Relaxed crystal structures

ZrBr (P4/nmm), relaxed in r2SCAN+rVV10:
{"group": "P4/nmm", "origin": 2, "cell": {"a": 3.293, "c": 8.861}, "sites": [["Zr", "2c", 0.25, 0.25, 0.1336], ["Br", "2c", 0.25, 0.25, 0.6737]]}

ZrBr (P-6m2), relaxed in r2SCAN+rVV10:
{"group": "P-6m2", "cell": {"a": 3.467, "c": 18.884}, "sites": [["Zr", "1a", 0, 0, 0], ["Zr", "2h", "1/3", "2/3", 0.1291], ["Br", "2i", "2/3", "1/3", 0.2295], ["Br", "2g", 0, 0, 0.4017], ["Zr", "1f", "2/3", "1/3", 0.5]]}

ZrBr (P-3m1), relaxed in PBE:
{"group": "P-3m1", "cell": {"a": 3.453, "c": 10.76}, "sites": [["Zr", "2d", "1/3", "2/3", 0.115], ["Br", "2d", "1/3", "2/3", 0.7044]]}

ZrBr (P-3m1), relaxed in r2SCAN+rVV10:
{"group": "P-3m1", "cell": {"a": 3.435, "c": 9.646}, "sites": [["Zr", "2d", "1/3", "2/3", 0.1282], ["Br", "2d", "1/3", "2/3", 0.6711]]}

ZrBr (P3m1), relaxed in PBE:
{"group": "P3m1", "cell": {"a": 3.497, "c": 10.555}, "sites": [["Zr", "1b", "1/3", "2/3", 0.1154], ["Zr", "1c", "2/3", "1/3", 0.8884], ["Br", "1c", "2/3", "1/3", 0.2987], ["Br", "1a", 0, 0, 0.708]]}

ZrBr (P3m1), relaxed in r2SCAN+rVV10:
{"group": "P3m1", "cell": {"a": 3.48, "c": 9.484}, "sites": [["Zr", "1b", "1/3", "2/3", 0.1258], ["Zr", "1c", "2/3", "1/3", 0.8739], ["Br", "1c", "2/3", "1/3", 0.3292], ["Br", "1a", 0, 0, 0.6742]]}

ZrBr (P-6m2), relaxed in PBE:
{"group": "P-6m2", "cell": {"a": 3.347, "c": 11.633}, "sites": [["Zr", "2g", 0, 0, 0.134], ["Br", "2h", "1/3", "2/3", 0.3005]]}

ZrBr (P3m1), relaxed in r2SCAN+rVV10:
{"group": "P3m1", "cell": {"a": 3.458, "c": 19.126}, "sites": [["Br", "1b", "1/3", "2/3", 0], ["Zr", "1c", "2/3", "1/3", 0.101], ["Zr", "1b", "1/3", "2/3", 0.23], ["Br", "1c", "2/3", "1/3", 0.3311], ["Br", "1a", 0, 0, 0.5021], ["Zr", "1c", "2/3", "1/3", 0.6014], ["Zr", "1b", "1/3", "2/3", 0.7267], ["Br", "1c", "2/3", "1/3", 0.8276]]}
